Relaxed crystal structures

LaCd2 (P6/mmm), relaxed in r2SCAN:
{"group": "P6/mmm", "cell": {"a": 5.097, "c": 3.575}, "sites": [["La", "1a", 0, 0, 0], ["Cd", "2d", "1/3", "2/3", 0.5]]}

La2Cd (I4/mmm), relaxed in r2SCAN:
{"group": "I4/mmm", "cell": {"a": 3.951, "c": 12.72}, "sites": [["Cd", "2a", 0, 0, 0], ["La", "4e", 0, 0, 0.3498]]}

LaMgCd (P-6m2), relaxed in PBEsol:
{"group": "P-6m2", "cell": {"a": 5.148, "c": 3.399}, "sites": [["La", "1a", 0, 0, 0], ["Cd", "1d", "1/3", "2/3", 0.5], ["Mg", "1f", "2/3", "1/3", 0.5]]}

LaCdZn (P-6m2), relaxed in PBEsol:
{"group": "P-6m2", "cell": {"a": 4.833, "c": 3.492}, "sites": [["La", "1a", 0, 0, 0], ["Cd", "1d", "1/3", "2/3", 0.5], ["Zn", "1f", "2/3", "1/3", 0.5]]}

LaHgCd (P-6m2), relaxed in r2SCAN:
{"group": "P-6m2", "cell": {"a": 5.019, "c": 3.685}, "sites": [["La", "1a", 0, 0, 0], ["Cd", "1d", "1/3", "2/3", 0.5], ["Hg", "1f", "2/3", "1/3", 0.5]]}

LaCd (Pm-3m), relaxed in PBEsol:
{"group": "Pm-3m", "cell": {"a": 3.863}, "sites": [["La", "1a", 0, 0, 0], ["Cd", "1b", 0.5, 0.5, 0.5]]}

La4AgCd3 (Im-3m), relaxed in r2SCAN:
{"group": "Im-3m", "cell": {"a": 7.814}, "sites": [["La", "8c", 0.25, 0.25, 0.25], ["Ag", "2a", 0, 0, 0], ["Cd", "6b", 0, 0.5, 0.5]]}

LaCd3 (Fm-3m), relaxed in r2SCAN:
{"group": "Fm-3m", "cell": {"a": 7.374}, "sites": [["La", "4a", 0, 0, 0], ["Cd", "4b", 0.5, 0.5, 0.5], ["Cd", "8c", 0.25, 0.25, 0.25]]}

La3Cd5In (P-62m), relaxed in PBEsol:
{"group": "P-62m", "cell": {"a": 8.735, "c": 3.494}, "sites": [["La", "3f", 0.6673, 0, 0], ["Cd", "3g", 0.3359, 0, 0.5], ["Cd", "2d", "1/3", "2/3", 0.5], ["In", "1b", 0, 0, 0.5]]}

La2Cd3In (Pmm2), no spin, relaxed in r2SCAN:
{"group": "Pmm2", "cell": {"a": 7.737, "b": 4.995, "c": 8.647}, "sites": [["La", "1a", 0, 0, -0.0193], ["La", "1c", 0.5, 0, 0], ["La", "1b", 0, 0.5, 0.5054], ["La", "1d", 0.5, 0.5, 0.4864], ["In", "2e", 0.2073, 0, 0.3252], ["Cd", "2e", 0.2866, 0, 0.6599], ["Cd", "2f", 0.2549, 0.5, 0.8258], ["Cd", "2f", 0.2805, 0.5, 0.1582]]}

LaCd (Pmma), relaxed in r2SCAN:
{"group": "Pmma", "cell": {"a": 5.492, "b": 3.85, "c": 5.671}, "sites": [["La", "2e", 0.25, 0, 0.2824], ["Cd", "2f", 0.25, 0.5, 0.7993]]}

LaCd (Pmma), relaxed in PBEsol:
{"group": "Pmma", "cell": {"a": 5.283, "b": 3.681, "c": 5.668}, "sites": [["La", "2e", 0.25, 0, 0.3137], ["Cd", "2f", 0.25, 0.5, 0.8297]]}

LaYCd4 (Pmmm), relaxed in r2SCAN:
{"group": "Pmmm", "cell": {"a": 5.006, "b": 8.702, "c": 3.516}, "sites": [["La", "1a", 0, 0, 0], ["Y", "1f", 0.5, 0.5, 0], ["Cd", "2n", 0, 0.3396, 0.5], ["Cd", "2p", 0.5, 0.1741, 0.5]]}

La3Cd5Zn (P-62m), relaxed in r2SCAN:
{"group": "P-62m", "cell": {"a": 8.674, "c": 3.632}, "sites": [["La", "3f", 0.6755, 0, 0], ["Cd", "3g", 0.3303, 0, 0.5], ["Cd", "2d", "1/3", "2/3", 0.5], ["Zn", "1b", 0, 0, 0.5]]}
